Relaxed structures: MgRuAs

One point defect at a time was put into MgRuAs: Mg vacancy; Ru vacancy. The perfect cell has 24 atoms. Its lattice was held, and the atoms relaxed.

A neutral Mg vacancy in MgRuAs (P4/nmm), 24-atom cell, relaxed in r2SCAN:
{"group": "I4mm", "cell": {"a": 8.295, "c": 11.848}, "sites": [["As", "2a", 0, 0, 0.3942], ["As", "2a", 0, 0, 0.8815], ["As", "4b", 0, 0.5, 0.3834], ["As", "8c", 0.2436, 0.2436, 0.1149], ["Mg", "2a", 0, 0, 0.6574], ["Mg", "4b", 0, 0.5, 0.1575], ["Mg", "8c", 0.2422, 0.2422, 0.3416], ["Ru", "8d", 0, 0.2503, 0.9942], ["Ru", "8d", 0, 0.2516, 0.5061]]}

A neutral Mg vacancy in MgRuAs (P4/nmm), 24-atom cell, relaxed in PBEsol:
{"group": "I4mm", "cell": {"a": 8.253, "c": 11.9}, "sites": [["As", "2a", 0, 0, 0.3943], ["As", "2a", 0, 0, 0.882], ["As", "4b", 0, 0.5, 0.3847], ["As", "8c", 0.2432, 0.2432, 0.1142], ["Mg", "2a", 0, 0, 0.6587], ["Mg", "4b", 0, 0.5, 0.1589], ["Mg", "8c", 0.243, 0.243, 0.3405], ["Ru", "8d", 0, 0.2499, 0.9943], ["Ru", "8d", 0, 0.2515, 0.5059]]}

A neutral Ru vacancy in MgRuAs (P4/nmm), 24-atom cell, relaxed in r2SCAN:
{"group": "I-4m2", "cell": {"a": 8.295, "c": 11.848}, "sites": [["As", "8i", 0, 0.245, 0.6225], ["As", "8i", 0, 0.2506, 0.1098], ["Mg", "8i", 0, 0.2265, 0.8531], ["Mg", "8i", 0, 0.2635, 0.3393], ["Ru", "2b", 0, 0, 0.5], ["Ru", "4f", 0, 0.5, 0.5108], ["Ru", "8g", 0.2429, 0.2429, 0.5]]}

A neutral Ru vacancy in MgRuAs (P4/nmm), 24-atom cell, relaxed in PBEsol:
{"group": "I-4m2", "cell": {"a": 8.253, "c": 11.9}, "sites": [["As", "8i", 0, 0.2453, 0.1213], ["As", "8i", 0, 0.2494, 0.6075], ["Mg", "8i", 0, 0.2282, 0.351], ["Mg", "8i", 0, 0.2628, 0.8376], ["Ru", "2a", 0, 0, 0], ["Ru", "4f", 0, 0.5, 0.0099], ["Ru", "8g", 0.2431, 0.2431, 0]]}
